Relaxed structures from a DFT study of N on O's site in amorphous In-Ga-Zn oxide (In:Ga:Zn = 1:4:1)

They can include metastable forms and reference structures, such as a clean host or a free molecule. Learned potentials proposed many of the starting structures, and made any amorphous part.

A periodic cell (Ga48In12NO101Zn12, charge -1), relaxed in HSE06:
174
Lattice="12.9534 0 0 0 12.9534 0 0 0 12.9534" pbc="T T T"
O 3.675 12.049 0.029
O 12.219 5.246 0.088
O 4.714 5.432 0.123
O 1.727 8.994 0.363
Ga 0.278 10.107 0.369
O 8.833 9.128 0.507
O 9.931 6.532 0.786
O 2.644 3.457 0.902
Ga 2.867 5.371 1.105
Zn 10.576 8.321 1.342
O 7.346 6.443 1.374
Zn 7.349 10.012 1.461
O 1.262 0.246 1.563
In 7.19 1.758 1.578
Ga 9.685 12.485 1.636
O 5.923 3.385 1.698
O 10.247 3.704 1.722
Zn 5.471 6.719 1.667
O 9.188 1.305 1.862
In 2.902 11.958 1.912
In 12.392 4.642 2.007
Zn 2.821 8.615 2.01
O 3.611 6.802 2.081
O 0.586 10.769 2.107
O 11.367 0.093 2.194
O 12.709 2.625 2.211
O 8.279 11.549 2.339
In 1.847 2.122 2.423
O 1.39 5.325 2.393
Ga 10.917 2.015 2.491
O 3.715 10.24 2.491
In 9.248 5.422 2.599
O 3.606 0.821 2.735
O 6.376 8.947 2.806
O 11.232 8.845 3.031
Ga 12.919 12.409 2.954
O 1.498 8.071 3.33
O 6.57 0.788 3.357
Zn 6.124 4.374 3.382
O 11.278 5.596 3.473
O 8.921 7.286 3.562
Ga 4.905 1.433 3.841
Ga 1.82 6.371 3.835
Ga 7.155 7.636 3.828
In 0.102 9.447 3.757
O 8.015 4.159 3.894
O 5.868 6.294 3.941
Zn 4.95 9.853 3.907
Ga 7.669 12.305 3.906
O 1.051 0.511 4.066
O 4.725 3.228 4.139
O 11.135 2.025 4.338
O 1.708 3.111 4.272
Ga 10.05 8.489 4.379
O 12.289 11.348 4.413
Zn 0.105 2.095 4.842
O 3.231 5.634 4.803
O 6.562 11.144 4.812
O 9.12 12.742 4.939
Ga 3.2 3.8 5.007
O 9.223 9.991 4.99
Ga 11.816 6.035 5.148
O 4.049 8.444 5.126
Zn 2.56 12.831 5.132
Ga 4.63 6.719 5.341
O 3.592 11.119 5.263
O 0.702 6.207 5.381
O 4.344 0.815 5.524
Ga 10.122 1.239 5.615
O 11.174 7.714 5.629
O 7.268 8.136 5.633
Ga 8.026 3.808 5.725
O 1.062 9.676 5.706
Ga 2.889 9.57 6.047
Ga 7.525 9.928 6.028
Ga 0.097 11.244 6.102
Ga 9.998 11.377 6.078
In 5.216 11.911 6.377
O 9.144 2.48 6.501
O 6.59 2.955 6.523
O 11.377 4.859 6.459
O 8.492 5.407 6.517
O 1.336 12.476 6.636
O 3.528 3.266 6.713
O 10.862 0.015 6.805
O 12.699 2.074 6.778
O 11.528 10.512 6.846
Ga 5.035 2.038 6.886
O 5.396 6.108 6.897
O 5.917 10.048 7.048
Ga 1.31 6.133 7.17
In 7.231 6.872 7.328
O 8.664 10.802 7.289
O 6.321 0.456 7.366
In 11.649 8.634 7.53
Ga 12.34 3.701 7.559
O 1.092 4.379 7.704
O 2.995 6.469 7.698
Ga 0.655 0.766 7.776
O 2.931 9.428 7.891
In 9.982 5.502 7.979
In 7.841 1.806 8.107
O 0.188 7.293 8.094
Ga 2.496 3.207 8.287
O 4.277 11.983 8.253
O 10.165 7.582 8.421
Ga 4.488 5.443 8.482
O 4.313 1.734 8.6
O 7.305 8.456 8.735
Ga 10.954 0.125 8.755
Ga 6.14 9.865 8.832
O 12.743 12.457 8.797
O 9.107 0.129 8.929
O 5.97 4.282 8.934
O 1.459 1.861 8.961
O 11.351 4.311 8.993
Zn 3.326 7.864 9.043
O 8.245 6.148 9.146
Ga 3.327 10.731 9.096
Ga 8.551 11.333 9.063
Ga 5.549 0.125 9.186
O 8.717 3.467 9.213
O 11.42 1.777 9.511
O 3.502 4.146 9.45
O 6.792 11.45 9.535
O 12.447 9.518 9.614
Ga 8.852 7.973 9.727
O 4.735 6.723 9.833
N 6.612 1.618 9.915
Ga 5.066 2.9 9.862
Ga 7.477 4.678 9.896
Ga 0.209 7.851 9.885
O 4.722 9.656 10.042
Ga 10.313 3.153 10.1
O 9.113 9.875 10.134
Ga 12.933 11.222 10.218
O 2.056 11.428 10.195
O 1.938 8.081 10.405
O 11.009 11.89 10.471
Zn 0.249 2.088 10.564
O 4.678 12.647 10.822
O 12.41 6.529 10.915
O 1.226 3.686 11.257
O 9.486 7.349 11.393
Ga 2.914 12.599 11.353
Ga 7.542 1.499 11.489
O 9.424 1.675 11.486
O 10.091 4.396 11.483
O 6.674 5.062 11.497
Ga 5.368 6.465 11.55
Ga 10.677 0.326 11.665
O 2.035 1.193 11.742
O 4.572 2.941 11.718
Ga 5.495 9.215 11.74
Ga 0.58 5.297 11.789
O 6.743 7.822 11.783
In 10.062 10.152 11.913
Ga 10.786 6.051 12.03
O 12.089 1.386 12.088
Ga 2.738 2.914 12.077
Ga 2.467 7.865 12.118
O 0.302 11.471 12.083
O 4.265 8.001 12.345
Ga 5.47 12.188 12.433
O 2.046 6.115 12.538
O 7.542 2.927 12.725
Zn 0.467 0.347 12.845
Ga 5.848 3.93 12.844
O 6.153 10.527 12.803
O 9.907 12.034 12.846
O 6.777 0.422 12.886
Zn 9.513 3.27 12.933
Ga 8.246 7.375 12.935
O 11.638 9.283 12.943
